Relaxed surfaces of CaLaCu4 (Imm2)

Miller indices refer to the conventional cell with roughly a = 4.3 Å, b = 7.3 Å, c = 7.5 Å. A slab's termination, or an adsorbate's site, needn't be the most stable one. Unless it was free, the lattice is the bulk crystal's, which may come from another functional.

A (011) slab (3 Ca, 12 Cu and 3 La atoms), relaxed in r2SCAN with the first 6 atoms held:
18
Lattice="4.3659 0 0 2.183 5.1217 0 0 0 28.9017" pbc="T T F"
Ca 4.366 2.401 12.94
Cu 2.183 4.434 13.026
Cu 2.183 0.205 13.906
Cu 2.183 2.539 14.97
Cu 4.366 3.442 15.84
La 4.366 0.38 15.962
Ca 2.183 2.178 7.749
Cu 4.366 4.217 8.253
Cu 4.366 0.062 8.707
Cu 4.366 2.309 9.808
Cu 2.183 3.291 10.662
La 2.183 0.238 10.892
Ca 2.183 2.539 18.011
Cu 4.366 4.585 18.194
Cu 4.366 0.428 19.041
Cu 4.366 2.667 20.14
Cu 2.183 3.631 20.647
La 2.183 0.527 21.05

A (121) slab (5 Ca, 20 Cu and 5 La atoms), relaxed in r2SCAN with the first 8 atoms held:
30
Lattice="5.5675 0 0 -2.4457 7.946 0 0 0 27.4712" pbc="T T F"
Cu -0.101 3.518 11.887
Cu 1.667 0.466 12.996
Cu 3.789 4.219 13.629
Ca 0.913 5.719 13.629
La 4.484 1.306 13.862
Cu 1.642 2.833 13.853
Cu -1.813 6.589 14.475
Cu -0.045 3.538 15.584
Cu 2.796 2.17 8.226
Ca 1.862 7.428 8.369
Cu -0.866 6.069 8.648
La -0.013 3.166 8.684
Cu 2.781 4.547 8.822
Cu 1.581 0.426 9.34
Cu 0.93 5.326 10.366
Cu -0.128 1.161 10.965
Ca 2.635 2.629 11.099
Cu 0.89 7.695 11.232
La -1.846 6.177 11.311
Ca 1.668 0.818 16.156
Cu 2.088 7.309 16.246
La 2.767 4.39 16.444
Cu -0.002 5.883 16.52
Cu 4.478 1.75 17.098
Cu -1.68 6.598 18.166
Cu 2.657 2.465 18.714
Cu 0.704 0.997 18.778
Ca -0.107 3.82 18.934
La 1.129 7.555 19.02
Cu 2.68 4.847 19.305
